Relaxed structures from a DFT study of the (012) twin boundary in C54 TiSi2

They can include metastable forms and reference structures, such as a clean host or a free molecule. Learned potentials proposed many of the starting structures, and made any amorphous part.

One form of the boundary (56 Si and 28 Ti atoms), relaxed in r2SCAN:
84
Lattice="4.7789 0 0 2.3894 9.2657 0 0 0 26.7742" pbc="T T T"
Si 4.886 3.734 0.041
Ti 6.09 8.987 0.391
Si 2.525 5.036 0.705
Si 1.319 0.916 0.99
Ti 4.899 6.196 1.324
Si 3.709 2.206 1.641
Si 2.513 7.374 1.981
Ti 1.328 3.395 2.24
Si 4.868 8.616 2.599
Si 3.701 4.614 2.955
Ti 4.903 0.59 3.204
Si 6.119 5.765 3.49
Si 2.512 1.76 3.792
Si 4.865 2.957 4.333
Ti 3.685 7.057 4.275
Si 6.044 8.326 4.726
Ti 2.544 4.095 5.264
Si 1.314 0.434 5.458
Si 5.951 6.213 5.786
Ti 3.727 1.324 6.011
Si 5.109 3.881 6.474
Si 3.532 5.89 6.704
Ti 4.815 8.117 7.092
Si 2.415 8.418 7.226
Si 3.337 2.976 7.75
Ti 1.085 1.818 7.952
Si 3.474 0.688 8.657
Si 4.756 5.861 8.67
Ti 2.267 4.717 9.082
Si 3.569 8.699 9.391
Si 4.71 3.549 9.66
Ti 5.925 7.598 9.975
Si 2.268 2.231 10.284
Si 3.438 6.415 10.598
Ti 4.672 1.083 10.907
Si 5.869 5.088 11.301
Si 4.689 9.188 11.563
Ti 3.453 3.898 11.852
Si 2.273 7.915 12.236
Si 1.067 2.725 12.477
Ti 4.666 6.721 12.829
Si 3.478 1.451 13.153
Si 2.283 5.532 13.429
Ti 1.078 0.278 13.778
Si 4.644 4.23 14.093
Si 5.849 8.349 14.377
Ti 2.269 3.07 14.712
Si 3.459 7.059 15.028
Si 4.655 1.892 15.368
Ti 5.84 5.871 15.628
Si 2.3 0.65 15.986
Si 3.468 4.651 16.342
Ti 2.266 8.676 16.591
Si 1.049 3.501 16.877
Si 4.657 7.506 17.179
Ti 3.484 2.209 17.662
Si 2.304 6.309 17.72
Si 1.124 0.94 18.113
Ti 4.624 5.171 18.651
Si 5.854 8.831 18.845
Si 1.218 3.053 19.173
Ti 3.441 7.942 19.398
Si 2.059 5.384 19.861
Si 3.636 3.376 20.091
Ti 2.354 1.149 20.479
Si 4.753 0.848 20.613
Si 3.832 6.29 21.137
Ti 6.083 7.447 21.339
Si 3.694 8.578 22.044
Si 2.412 3.405 22.057
Ti 4.901 4.549 22.469
Si 3.6 0.566 22.778
Si 2.458 5.717 23.047
Ti 1.243 1.668 23.362
Si 4.9 7.035 23.671
Si 3.73 2.851 23.985
Ti 2.496 8.183 24.294
Si 1.3 4.178 24.688
Si 2.479 0.078 24.95
Ti 3.716 5.367 25.239
Si 4.896 1.35 25.623
Si 6.101 6.541 25.864
Ti 2.502 2.544 26.216
Si 3.69 7.815 26.54

One form of the boundary (60 Si and 30 Ti atoms), relaxed in r2SCAN:
90
Lattice="4.7789 0 0 2.3894 9.2657 0 0 0 28.7206" pbc="T T T"
Si 3.981 4.09 0.183
Ti 2.789 0.072 0.543
Si 1.6 5.387 0.836
Si 0.39 1.253 1.146
Ti 3.995 6.564 1.424
Si 2.806 2.551 1.786
Si 6.384 7.717 2.091
Ti 5.193 3.743 2.374
Si 3.965 8.988 2.761
Si 2.805 4.93 2.986
Ti 3.981 0.936 3.369
Si 5.169 6.21 3.673
Si 1.598 2.119 3.918
Ti 2.779 7.362 4.351
Si 4.008 3.44 4.591
Si 5.15 8.567 4.923
Ti 1.621 4.596 5.217
Si 0.392 0.595 5.623
Si 3.999 5.699 5.896
Ti 2.833 1.754 6.095
Si 6.268 7.039 6.564
Si 5.37 2.838 6.67
Ti 3.913 8.171 7.164
Si 2.78 4.037 7.472
Si 3.795 0.078 7.692
Ti 5.213 5.163 8.154
Si 2.672 6.323 8.516
Si 4.293 2.573 8.721
Ti 1.949 1.755 9.015
Si 3.054 8.844 9.542
Si 4.531 6.932 9.81
Ti 3.144 4.446 10.141
Si 5.522 9.218 10.425
Si 5.548 3.388 10.681
Ti 1.972 7.079 11.089
Si 3.143 2.096 11.374
Ti 0.757 0.771 11.903
Si 4.301 5.934 11.914
Si 1.951 4.721 12.39
Si 5.583 8.777 12.743
Ti 4.37 3.556 12.969
Si 3.182 7.627 13.285
Si 1.97 2.333 13.552
Ti 5.59 6.387 13.959
Si 4.393 1.099 14.207
Si 3.188 5.175 14.543
Ti 4.379 9.194 14.903
Si 5.569 3.879 15.196
Si 6.778 8.013 15.506
Ti 3.173 2.702 15.784
Si 4.362 6.715 16.147
Si 0.784 1.548 16.451
Ti 1.975 5.522 16.735
Si 3.203 0.278 17.121
Si 4.363 4.336 17.346
Ti 3.187 8.329 17.73
Si 1.999 3.056 18.034
Si 5.571 7.147 18.278
Ti 4.39 1.904 18.711
Si 3.16 5.826 18.952
Si 2.018 0.699 19.283
Ti 5.547 4.67 19.578
Si 6.776 8.67 19.983
Si 3.169 3.567 20.256
Ti 4.335 7.511 20.455
Si 0.901 2.227 20.924
Si 1.799 6.428 21.03
Ti 3.256 1.095 21.524
Si 4.388 5.228 21.832
Si 3.373 9.188 22.052
Ti 1.955 4.103 22.514
Si 4.496 2.943 22.877
Si 2.875 6.693 23.081
Ti 5.219 7.511 23.375
Si 4.115 0.422 23.902
Si 2.637 2.334 24.17
Ti 4.025 4.819 24.502
Si 1.646 0.047 24.785
Si 1.62 5.878 25.041
Ti 5.197 2.187 25.449
Si 4.025 7.17 25.734
Si 2.868 3.332 26.275
Ti 6.411 8.495 26.263
Si 5.217 4.545 26.75
Si 1.586 0.489 27.103
Ti 2.798 5.709 27.329
Si 3.986 1.639 27.645
Si 5.198 6.933 27.913
Ti 1.578 2.878 28.319
Si 2.775 8.167 28.568

One form of the boundary (112 Si and 56 Ti atoms), relaxed in r2SCAN:
168
Lattice="9.5577 0 0 -2.3894 9.2657 0 0 0 26.8308" pbc="T T T"
Si -0.117 5.026 0.165
Si 4.664 5.023 0.17
Si 1.084 0.897 0.466
Si 5.865 0.899 0.457
Ti 2.284 6.184 0.79
Ti 7.063 6.186 0.78
Si 3.476 2.182 1.114
Si 8.265 2.2 1.106
Si -0.108 7.358 1.458
Si 4.666 7.361 1.458
Ti 1.079 3.386 1.701
Ti 5.856 3.373 1.702
Si 2.319 8.599 2.069
Si 7.079 8.603 2.102
Si 3.487 4.604 2.413
Si 8.266 4.608 2.415
Ti 2.287 0.567 2.671
Ti 7.063 0.589 2.656
Si 5.863 5.744 2.944
Si 1.073 5.751 2.964
Si 4.695 1.723 3.283
Si -0.102 1.763 3.267
Si 2.345 2.92 3.765
Si 7.099 2.949 3.794
Ti 3.497 7.022 3.753
Ti -1.273 7.055 3.763
Si 1.174 8.343 4.21
Si 5.871 8.356 4.241
Ti -0.157 4.111 4.742
Ti 4.657 4.078 4.7
Si 1.1 0.412 4.924
Si 5.899 0.405 4.94
Si 5.96 6.24 5.242
Si 1.196 6.24 5.264
Ti 3.448 1.322 5.495
Ti 8.24 1.337 5.488
Si 2.059 3.791 5.883
Si 6.864 3.903 5.921
Si 3.575 5.79 6.185
Si -1.162 5.905 6.196
Ti 7.124 8.145 6.54
Ti 2.439 8.117 6.588
Si 0.012 8.386 6.723
Si 3.825 3.01 7.234
Si 8.601 2.964 7.256
Ti 1.312 1.831 7.435
Ti 6.069 1.877 7.418
Si 4.901 7.352 7.353
Si 8.376 0.62 8.057
Si 3.71 0.703 8.116
Si 2.34 5.857 8.178
Si 7.227 5.882 8.191
Ti 0.095 4.719 8.604
Ti 4.877 4.79 8.552
Si 3.629 8.769 8.836
Si -1.211 8.729 8.874
Si 2.439 3.554 9.148
Si 7.211 3.57 9.142
Ti 1.232 7.631 9.466
Ti 6.055 7.584 9.557
Si 0.083 2.201 9.739
Si 4.898 2.269 9.76
Si -1.035 6.435 10.117
Si 3.681 6.41 10.125
Ti 2.496 1.098 10.386
Ti 7.274 1.097 10.388
Si 1.287 5.098 10.806
Si 6.057 5.096 10.8
Si 2.491 9.197 11.045
Si -2.293 9.225 11.076
Ti 3.698 3.906 11.346
Ti 8.477 3.905 11.338
Si 0.106 7.948 11.73
Si 4.868 7.932 11.746
Si 1.305 2.727 11.959
Si 6.085 2.73 11.965
Ti 2.477 6.736 12.341
Ti 7.262 6.738 12.322
Si 3.677 1.458 12.643
Si 8.45 1.46 12.654
Si 0.084 5.543 12.924
Si 4.859 5.542 12.929
Ti 1.295 0.294 13.292
Ti 6.073 0.294 13.275
Si 2.504 4.243 13.585
Si 7.285 4.239 13.58
Si 1.303 8.367 13.872
Si 6.085 8.369 13.881
Ti 0.105 3.08 14.196
Ti 4.885 3.081 14.206
Si -1.097 7.066 14.521
Si 3.692 7.084 14.53
Si 2.502 1.905 14.874
Si 7.276 1.908 14.874
Ti 1.312 5.892 15.117
Ti 6.09 5.88 15.116
Si 0.09 0.663 15.517
Si 4.849 0.667 15.484
Si -1.098 4.658 15.831
Si 3.681 4.662 15.828
Ti 0.105 8.677 16.071
Ti 4.882 8.699 16.086
Si 1.305 3.521 16.36
Si 6.095 3.515 16.379
Si 2.473 7.543 16.698
Si 7.271 7.502 16.682
Ti 3.672 2.243 17.169
Ti 8.441 2.211 17.178
Si 0.069 6.317 17.209
Si 4.823 6.346 17.181
Si 5.994 0.923 17.625
Si 1.297 0.91 17.657
Ti 2.511 5.188 18.115
Ti 7.325 5.155 18.157
Si 6.068 8.854 18.339
Si 1.27 8.86 18.356
Si 1.208 3.026 18.657
Si 5.972 3.025 18.679
Ti -1.071 7.929 18.903
Ti 3.72 7.944 18.91
Si 0.304 5.362 19.337
Si 5.109 5.475 19.299
Si 8.33 3.361 19.611
Si 3.594 3.476 19.6
Ti 0.044 1.121 19.956
Ti 4.729 1.149 20.003
Si 7.156 0.88 20.138
Si 3.343 6.256 20.649
Si -1.432 6.301 20.671
Si 2.268 1.913 20.769
Ti 1.099 7.388 20.833
Ti 5.856 7.435 20.851
Si -1.208 8.645 21.472
Si 3.459 8.563 21.531
Si -0.059 3.384 21.607
Si 4.829 3.409 21.593
Ti 2.291 4.476 21.967
Ti 7.073 4.547 22.02
Si 3.539 0.497 22.251
Si 8.379 0.536 22.29
Si -0.043 5.696 22.558
Si 4.73 5.711 22.564
Ti 5.936 1.635 22.882
Ti 1.113 1.681 22.973
Si 2.27 6.996 23.176
Si 7.085 7.065 23.154
Si 8.203 2.83 23.532
Si 3.487 2.855 23.54
Ti -0.106 8.169 23.804
Ti 4.673 8.168 23.802
Si 1.111 4.17 24.215
Si 5.881 4.167 24.221
Si 9.462 0.04 24.492
Si 4.677 0.069 24.46
Ti -1.308 5.36 24.753
Ti 3.471 5.36 24.762
Si 7.062 1.318 25.146
Si 2.301 1.334 25.161
Si 1.083 6.536 25.38
Si 5.864 6.539 25.374
Ti -0.094 2.528 25.738
Ti 4.691 2.529 25.756
Si -1.282 7.805 26.069
Si 3.491 7.807 26.058
Si 2.309 3.723 26.345
Si 7.084 3.722 26.34
Ti 1.095 8.971 26.69
Ti 5.873 8.972 26.707

One form of the boundary (56 Si and 28 Ti atoms), relaxed in r2SCAN:
84
Lattice="4.7789 0 0 2.3894 9.2657 0 0 0 26.8109" pbc="T T T"
Si 2.38 0.266 0.157
Ti 5.969 5.567 0.481
Si 4.776 1.565 0.831
Si 3.598 6.73 1.163
Ti 2.388 2.732 1.442
Si 5.937 7.979 1.794
Si 4.805 3.949 2.089
Ti 3.579 9.22 2.372
Si 2.413 5.111 2.604
Si 3.571 1.106 2.949
Ti 4.783 6.336 3.455
Si 1.169 2.401 3.646
Si 2.317 7.798 3.967
Ti 3.594 3.552 4.303
Si 4.738 8.844 4.601
Si 2.392 5.681 4.882
Ti 4.689 0.81 5.191
Si 2.28 1.872 5.78
Si 4.902 5.158 5.846
Ti 6.011 7.508 6.348
Si 2.436 3.983 6.698
Si 3.631 8.616 6.767
Ti 4.816 2.875 7.117
Si 3.707 0.525 7.618
Si 3.475 6.505 7.684
Ti 5.884 5.443 8.273
Si 1.198 1.048 8.582
Si 3.543 4.211 8.863
Ti 4.789 8.185 9.162
Si 1.123 3.165 9.497
Si 2.363 7.034 9.818
Ti 3.589 1.703 10.01
Si 4.766 5.739 10.515
Si 1.218 0.478 10.861
Ti 2.384 4.587 11.093
Si 6 8.582 11.376
Si 4.742 3.347 11.67
Ti 3.582 7.365 12.022
Si 2.403 2.097 12.301
Si 5.971 6.198 12.634
Ti 4.774 0.934 12.984
Si 3.574 4.899 13.308
Si 4.789 9 13.562
Ti 1.199 3.699 13.886
Si 2.392 7.701 14.236
Si 3.57 2.536 14.569
Ti 4.781 6.533 14.848
Si 1.231 1.286 15.2
Si 2.363 5.316 15.494
Ti 3.589 0.046 15.777
Si 4.756 4.155 16.009
Si 3.598 8.16 16.355
Ti 2.385 2.93 16.86
Si 6 6.865 17.052
Si 4.851 1.468 17.373
Ti 3.574 5.713 17.708
Si 2.43 0.422 18.007
Si 4.776 3.585 18.288
Ti 2.479 8.455 18.597
Si 4.888 7.394 19.186
Si 2.266 4.108 19.252
Ti 1.158 1.758 19.753
Si 4.732 5.283 20.103
Si 3.538 0.65 20.172
Ti 2.352 6.391 20.522
Si 3.461 8.741 21.024
Si 3.694 2.761 21.09
Ti 1.284 3.823 21.679
Si 5.971 8.218 21.988
Si 3.625 5.055 22.269
Ti 2.379 1.08 22.567
Si 6.046 6.101 22.903
Si 4.805 2.232 23.224
Ti 3.58 7.562 23.415
Si 2.403 3.527 23.921
Si 5.95 8.787 24.266
Ti 4.784 4.679 24.498
Si 1.169 0.683 24.781
Si 2.426 5.919 25.076
Ti 3.586 1.9 25.428
Si 4.765 7.169 25.707
Si 1.197 3.068 26.039
Ti 2.394 8.332 26.389
Si 3.594 4.367 26.713

The cleaved cell (60 Si and 30 Ti atoms, net moment 0.3 μB), relaxed in r2SCAN:
90
Lattice="4.7789 0 0 2.3894 9.2657 0 0 0 41.7206" pbc="T T F"
Ti 1.839 1.695 6.834
Si 4.231 1.791 6.949
Si 3.006 8.766 6.991
Si 4.277 6.624 7.087
Si 5.308 8.912 7.721
Ti 3.282 4.306 7.76
Si 5.639 3.374 8.354
Ti 1.954 7.102 8.597
Si 3.104 1.973 9.1
Ti 0.775 0.802 9.419
Si 4.338 5.987 9.356
Si 2.018 4.784 9.933
Si 5.581 8.788 10.174
Ti 4.365 3.614 10.543
Si 3.186 7.623 10.778
Si 1.915 2.375 11.163
Ti 5.58 6.4 11.475
Si 4.391 1.09 11.752
Si 3.184 5.206 12.101
Ti 4.386 9.194 12.41
Si 5.561 3.923 12.759
Si 6.783 8.031 13.008
Ti 3.182 2.718 13.339
Si 4.371 6.745 13.68
Si 0.786 1.554 13.978
Ti 1.978 5.547 14.282
Si 3.203 0.286 14.645
Si 4.359 4.353 14.898
Ti 3.185 8.345 15.256
Si 1.996 3.068 15.574
Si 5.567 7.167 15.815
Ti 4.388 1.917 16.245
Si 3.162 5.853 16.493
Si 2.017 0.71 16.811
Ti 5.551 4.687 17.118
Si 6.778 8.686 17.515
Si 3.169 3.581 17.791
Ti 4.338 7.528 17.996
Si 0.902 2.239 18.459
Si 1.801 6.446 18.571
Ti 3.253 1.11 19.057
Si 4.388 5.246 19.37
Si 3.37 9.202 19.59
Ti 1.956 4.119 20.05
Si 4.496 2.959 20.41
Si 2.877 6.708 20.624
Ti 5.224 7.528 20.911
Si 4.115 0.441 21.437
Si 2.642 2.355 21.71
Ti 4.026 4.836 22.04
Si 1.644 0.066 22.315
Si 1.62 5.897 22.583
Ti 5.2 2.209 22.978
Si 4.029 7.19 23.271
Si 2.871 3.351 23.814
Ti 6.412 8.513 23.798
Si 5.218 4.562 24.295
Si 1.587 0.515 24.632
Ti 2.801 5.726 24.868
Si 3.996 1.664 25.181
Si 5.203 6.95 25.45
Ti 1.585 2.896 25.861
Si 2.78 8.188 26.096
Si 3.985 4.099 26.451
Ti 2.789 0.103 26.787
Si 1.602 5.392 27.097
Si 0.393 1.274 27.407
Ti 3.99 6.581 27.681
Si 2.804 2.562 28.067
Si 6.382 7.758 28.318
Ti 5.197 3.75 28.651
Si 3.997 9.031 29.018
Si 2.813 4.95 29.25
Ti 3.989 0.938 29.642
Si 5.186 6.223 29.892
Si 1.594 2.131 30.237
Ti 2.787 7.41 30.535
Si 3.984 3.374 30.862
Si 5.182 8.603 31.207
Ti 1.596 4.614 31.447
Si 0.392 0.663 31.981
Si 4.014 5.821 32.051
Ti 2.747 1.784 32.481
Si 6.419 7.06 32.82
Si 5.08 2.976 33.031
Ti 3.992 8.151 33.421
Si 2.95 4.257 33.561
Si 6.381 9.237 33.959
Ti 5.223 5.371 34.246
Si 2.778 6.307 34.886

The cleaved cell (60 Si and 30 Ti atoms), relaxed in r2SCAN:
90
Lattice="4.7789 0 0 2.3894 9.2657 0 0 0 41.7206" pbc="T T F"
Ti 5.601 4.696 6.931
Si 2.376 6.649 6.928
Si 4.208 2.624 7.03
Ti 1.888 1.784 7.497
Si 2.959 8.839 7.743
Si 4.552 6.737 8.029
Ti 3.148 4.486 8.515
Si 5.342 9.135 8.749
Si 5.51 3.325 9.114
Ti 1.947 7.121 9.496
Si 3.154 2.09 9.723
Ti 0.744 0.765 10.266
Si 4.284 5.976 10.266
Si 1.946 4.728 10.771
Si 5.543 8.802 11.085
Ti 4.35 3.576 11.364
Si 3.171 7.65 11.659
Si 1.965 2.339 11.914
Ti 5.573 6.405 12.316
Si 4.387 1.109 12.575
Si 3.167 5.189 12.915
Ti 4.372 9.212 13.273
Si 5.567 3.9 13.561
Si 6.768 8.028 13.868
Ti 3.167 2.713 14.152
Si 4.352 6.734 14.515
Si 0.768 1.56 14.82
Ti 1.966 5.54 15.106
Si 3.193 0.292 15.492
Si 4.355 4.354 15.712
Ti 3.176 8.343 16.1
Si 1.988 3.072 16.402
Si 5.556 7.161 16.649
Ti 4.378 1.922 17.082
Si 3.149 5.843 17.325
Si 2.006 0.714 17.649
Ti 5.535 4.684 17.948
Si 6.761 8.688 18.352
Si 3.156 3.584 18.624
Ti 4.321 7.53 18.828
Si 0.889 2.243 19.294
Si 1.786 6.446 19.399
Ti 3.239 1.11 19.893
Si 4.374 5.25 20.2
Si 3.355 9.205 20.423
Ti 1.938 4.123 20.883
Si 4.477 2.966 21.238
Si 2.858 6.71 21.454
Ti 5.204 7.527 21.748
Si 4.099 0.436 22.273
Si 2.625 2.351 22.535
Ti 4.009 4.839 22.87
Si 1.629 0.066 23.152
Si 1.603 5.895 23.413
Ti 5.182 2.211 23.81
Si 4.01 7.189 24.109
Si 2.848 3.357 24.633
Ti 6.391 8.515 24.637
Si 5.197 4.566 25.122
Si 1.563 0.513 25.466
Ti 2.778 5.726 25.7
Si 3.973 1.675 26.004
Si 5.18 6.948 26.294
Ti 1.565 2.904 26.681
Si 2.767 8.183 26.939
Si 3.968 4.104 27.273
Ti 2.781 0.108 27.612
Si 1.584 5.395 27.942
Si 0.377 1.282 28.21
Ti 3.968 6.56 28.536
Si 2.764 2.584 28.876
Si 6.352 7.734 29.144
Ti 5.162 3.779 29.487
Si 3.966 9.023 29.799
Si 2.761 4.96 30.163
Ti 3.959 0.951 30.406
Si 5.171 6.177 30.788
Si 1.566 2.159 31.046
Ti 2.788 7.417 31.347
Si 3.916 3.324 31.594
Si 5.199 8.568 31.94
Si 0.401 0.563 32.537
Ti 1.56 4.542 32.455
Si 4.084 6.04 33.053
Ti 2.802 1.67 33.24
Si 6.326 7.061 33.567
Si 3.889 3.916 33.878
Ti 4.022 8.401 34.168
Si 5.285 2.04 34.427
Si 6.434 9.234 34.792
